Relaxed structures from a DFT study of the etch step (*Si)2(*SiCl)SiCl + HF(g) → (*Si)2(*SiCl)SiF + HCl(g) (HF replacing Cl) on Si(100)-(2×1), with one Cl on each dimer atom

They can include metastable forms, forms that only their symmetry keeps from distorting, and reference structures, such as a clean host or a free molecule. Many lattices were held, and may come from another functional. Learned potentials proposed many of the starting structures, and made any amorphous part.

A slab (8 Cl, 1 F, 17 H and 56 Si atoms), relaxed in r2SCAN+rVV10 with the first 32 atoms held:
82
Lattice="10.8715 0 0 0 10.8715 0 0 0 27.5" pbc="T T F"
H 0.805 0.805 6.004
H 6.24 0.804 6
H 1.913 1.913 6.004
H 7.35 1.914 6
H 3.523 3.523 6.004
H 8.958 3.522 6
H 4.63 4.63 6.004
H 10.068 4.632 6
H 0.804 6.24 6
H 6.241 6.241 6.004
H 1.914 7.35 6
H 7.348 7.348 6.004
H 3.522 8.958 6
H 8.959 8.959 6.004
H 4.632 10.068 6
H 10.066 10.066 6.004
Si 0 0 6.927
Si 5.436 0 6.927
Si 2.718 2.718 6.927
Si 8.154 2.718 6.927
Si 0 5.436 6.927
Si 5.436 5.436 6.927
Si 2.718 8.154 6.927
Si 8.154 8.154 6.927
Si 4.077 1.359 8.286
Si 9.513 1.359 8.286
Si 1.359 4.077 8.286
Si 6.795 4.077 8.286
Si 4.077 6.795 8.286
Si 9.513 6.795 8.286
Si 1.359 9.513 8.286
Si 6.795 9.513 8.286
Si 8.132 0.021 9.641
Si 5.459 2.693 9.64
Si 10.85 2.74 9.64
Si 8.175 5.414 9.642
Si 2.695 5.457 9.639
Si 0.02 8.133 9.641
Si 5.415 8.175 9.64
Si 2.74 10.851 9.642
Si 1.359 1.362 10.92
Si 4.077 4.075 10.914
Si 6.794 6.795 10.919
Si 9.511 9.513 10.92
Si 6.797 1.357 11.076
Si 9.512 4.074 11.073
Si 1.358 6.794 11.071
Si 4.08 9.514 11.072
Si 10.87 0.003 12.238
Si 2.723 2.72 12.239
Si 5.435 5.43 12.235
Si 8.152 8.154 12.242
Si 8.157 2.714 12.471
Si 10.869 5.435 12.467
Si 2.718 8.155 12.461
Si 5.44 10.868 12.472
Si 9.58 1.29 13.727
Si 4.013 1.421 13.717
Si 1.423 4.013 13.718
Si 6.731 4.139 13.714
Si 4.143 6.732 13.71
Si 9.445 6.856 13.717
Si 6.864 9.446 13.729
Si 1.294 9.578 13.711
Si 2.216 0.498 14.927
Si 0.511 2.214 14.931
Si 4.94 3.214 14.928
Si 3.234 4.927 14.913
Si 7.649 5.933 14.931
Si 5.938 7.643 14.928
Si 10.378 8.647 14.926
Si 8.667 10.36 14.941
F 2.861 5.317 16.436
Cl 0.034 8.12 16.843
Cl 0.05 2.745 16.864
Cl 5.417 2.735 16.868
Cl 8.127 5.43 16.864
Cl 5.409 8.098 16.862
Cl 2.709 10.865 16.857
Cl 8.183 10.852 16.877
H 3.833 5.484 18.308
Cl 4.49 5.497 19.409

A slab (8 Cl, 1 F, 17 H and 56 Si atoms), relaxed in r2SCAN+rVV10 with the first 32 atoms held:
82
Lattice="10.8715 0 0 0 10.8715 0 0 0 27.5" pbc="T T F"
H 0.805 0.805 6.004
H 6.24 0.804 6
H 1.913 1.913 6.004
H 7.35 1.914 6
H 3.523 3.523 6.004
H 8.958 3.522 6
H 4.63 4.63 6.004
H 10.068 4.632 6
H 0.804 6.24 6
H 6.241 6.241 6.004
H 1.914 7.35 6
H 7.348 7.348 6.004
H 3.522 8.958 6
H 8.959 8.959 6.004
H 4.632 10.068 6
H 10.066 10.066 6.004
Si 0 0 6.927
Si 5.436 0 6.927
Si 2.718 2.718 6.927
Si 8.154 2.718 6.927
Si 0 5.436 6.927
Si 5.436 5.436 6.927
Si 2.718 8.154 6.927
Si 8.154 8.154 6.927
Si 4.077 1.359 8.286
Si 9.513 1.359 8.286
Si 1.359 4.077 8.286
Si 6.795 4.077 8.286
Si 4.077 6.795 8.286
Si 9.513 6.795 8.286
Si 1.359 9.513 8.286
Si 6.795 9.513 8.286
Si 8.131 0.022 9.641
Si 5.458 2.696 9.641
Si 10.849 2.741 9.641
Si 8.175 5.414 9.641
Si 2.696 5.457 9.641
Si 0.022 8.131 9.64
Si 5.414 8.176 9.641
Si 2.74 10.85 9.64
Si 1.359 1.359 10.917
Si 4.076 4.076 10.918
Si 6.794 6.795 10.918
Si 9.512 9.511 10.916
Si 6.794 1.36 11.075
Si 9.512 4.077 11.075
Si 1.358 6.795 11.074
Si 4.077 9.513 11.074
Si 0 -0.001 12.234
Si 2.718 2.717 12.239
Si 5.436 5.434 12.238
Si 8.153 8.153 12.237
Si 5.435 0.001 12.471
Si 8.152 2.72 12.471
Si 10.869 5.438 12.47
Si 2.716 8.155 12.468
Si 9.578 1.293 13.712
Si 4.009 1.423 13.721
Si 1.42 4.01 13.717
Si 6.73 4.147 13.722
Si 4.147 6.735 13.716
Si 9.443 6.861 13.72
Si 6.861 9.448 13.716
Si 1.291 9.579 13.716
Si 2.211 0.503 14.932
Si 0.5 2.213 14.928
Si 4.936 3.218 14.932
Si 3.228 4.929 14.911
Si 7.65 5.941 14.941
Si 5.941 7.654 14.932
Si 10.366 8.659 14.928
Si 8.657 10.371 14.928
Cl 2.699 0.009 16.866
Cl 8.158 0.004 16.856
Cl 5.411 2.744 16.873
Cl 10.868 2.71 16.858
Cl 2.707 5.427 16.861
Cl 8.137 5.447 16.87
Cl 5.428 8.157 16.857
Cl 10.866 8.167 16.861
H 4.573 5.396 18.267
F 5.265 5.448 18.883

A slab (8 Cl, 1 F, 17 H and 56 Si atoms), relaxed in r2SCAN+rVV10 with the first 32 atoms held:
82
Lattice="10.8715 0 0 0 10.8715 0 0 0 27.5" pbc="T T F"
H 0.805 0.805 6.004
H 6.24 0.804 6
H 1.913 1.913 6.004
H 7.35 1.914 6
H 3.523 3.523 6.004
H 8.958 3.522 6
H 4.63 4.63 6.004
H 10.068 4.632 6
H 0.804 6.24 6
H 6.241 6.241 6.004
H 1.914 7.35 6
H 7.348 7.348 6.004
H 3.522 8.958 6
H 8.959 8.959 6.004
H 4.632 10.068 6
H 10.066 10.066 6.004
Si 0 0 6.927
Si 5.436 0 6.927
Si 2.718 2.718 6.927
Si 8.154 2.718 6.927
Si 0 5.436 6.927
Si 5.436 5.436 6.927
Si 2.718 8.154 6.927
Si 8.154 8.154 6.927
Si 4.077 1.359 8.286
Si 9.513 1.359 8.286
Si 1.359 4.077 8.286
Si 6.795 4.077 8.286
Si 4.077 6.795 8.286
Si 9.513 6.795 8.286
Si 1.359 9.513 8.286
Si 6.795 9.513 8.286
Si 8.134 0.02 9.639
Si 5.457 2.697 9.638
Si 10.852 2.743 9.641
Si 8.178 5.417 9.638
Si 2.694 5.46 9.645
Si 0.021 8.131 9.644
Si 5.411 8.174 9.64
Si 2.738 10.846 9.638
Si 1.358 1.355 10.913
Si 4.078 4.077 10.918
Si 6.799 6.796 10.913
Si 9.511 9.513 10.922
Si 6.794 1.359 11.067
Si 9.53 4.097 11.071
Si 1.357 6.798 11.084
Si 4.057 9.495 11.073
Si 0 0.002 12.239
Si 2.719 2.712 12.231
Si 5.445 5.435 12.233
Si 8.151 8.153 12.241
Si 8.166 2.732 12.439
Si 5.422 10.857 12.439
Si 0.005 5.454 12.498
Si 2.7 8.147 12.5
Si 9.575 1.317 13.693
Si 4.01 1.397 13.693
Si 1.44 4.004 13.724
Si 6.755 4.142 13.697
Si 4.149 6.71 13.726
Si 9.443 6.892 13.75
Si 6.834 9.448 13.696
Si 1.259 9.581 13.749
Si 2.213 0.503 14.928
Si 0.503 2.212 14.923
Si 4.994 3.156 14.895
Si 3.303 4.847 14.9
Si 7.648 5.94 14.932
Si 5.937 7.649 14.93
Si 8.588 10.434 14.896
Si 10.284 8.739 14.971
F 1.34 6.84 15.248
H 1.603 6.559 16.113
Cl 8.031 0.12 16.796
Cl 5.482 2.67 16.832
Cl 2.726 0.019 16.862
Cl 0.005 2.709 16.86
Cl 2.939 5.202 16.946
Cl 8.139 5.431 16.866
Cl 5.434 8.149 16.864
Cl 10.557 8.465 17.004

A slab (8 Cl, 1 F, 17 H and 56 Si atoms), relaxed in r2SCAN+rVV10 with the first 32 atoms held:
82
Lattice="10.8715 0 0 0 10.8715 0 0 0 27.5" pbc="T T F"
H 0.805 0.805 6.004
H 6.24 0.804 6
H 1.913 1.913 6.004
H 7.35 1.914 6
H 3.523 3.523 6.004
H 8.958 3.522 6
H 4.63 4.63 6.004
H 10.068 4.632 6
H 0.804 6.24 6
H 6.241 6.241 6.004
H 1.914 7.35 6
H 7.348 7.348 6.004
H 3.522 8.958 6
H 8.959 8.959 6.004
H 4.632 10.068 6
H 10.066 10.066 6.004
Si 0 0 6.927
Si 5.436 0 6.927
Si 2.718 2.718 6.927
Si 8.154 2.718 6.927
Si 0 5.436 6.927
Si 5.436 5.436 6.927
Si 2.718 8.154 6.927
Si 8.154 8.154 6.927
Si 4.077 1.359 8.286
Si 9.513 1.359 8.286
Si 1.359 4.077 8.286
Si 6.795 4.077 8.286
Si 4.077 6.795 8.286
Si 9.513 6.795 8.286
Si 1.359 9.513 8.286
Si 6.795 9.513 8.286
Si 8.132 0.022 9.64
Si 5.458 2.695 9.641
Si 10.85 2.74 9.64
Si 8.176 5.414 9.641
Si 2.696 5.457 9.641
Si 0.022 8.131 9.641
Si 5.414 8.176 9.64
Si 2.741 10.849 9.641
Si 1.359 1.359 10.917
Si 4.077 4.076 10.918
Si 6.795 6.795 10.917
Si 9.512 9.513 10.917
Si 6.795 1.357 11.075
Si 9.513 4.075 11.074
Si 1.36 6.794 11.074
Si 4.078 9.512 11.075
Si 2.72 2.715 12.238
Si 5.437 5.435 12.237
Si 8.152 8.155 12.236
Si 0.001 10.87 12.237
Si 8.155 2.716 12.47
Si -0.001 5.436 12.468
Si 2.72 8.152 12.47
Si 5.439 10.868 12.473
Si 9.577 1.289 13.719
Si 4.013 1.422 13.719
Si 1.424 4.011 13.716
Si 6.732 4.143 13.716
Si 4.147 6.729 13.718
Si 9.446 6.862 13.712
Si 6.864 9.444 13.725
Si 1.293 9.576 13.715
Si 2.217 0.497 14.929
Si 0.509 2.208 14.921
Si 4.938 3.219 14.928
Si 3.226 4.927 14.921
Si 7.658 5.934 14.932
Si 5.945 7.643 14.936
Si 10.375 8.65 14.932
Si 8.664 10.362 14.937
Cl 2.701 0.003 16.863
Cl 0.011 2.689 16.87
Cl 5.433 2.73 16.861
Cl 2.735 5.423 16.866
Cl 8.183 5.438 16.854
Cl 0.008 8.123 16.85
Cl 5.447 8.13 16.869
Cl 8.176 10.859 16.87
H 0.427 4.95 18.021
F 0.067 5.363 18.768
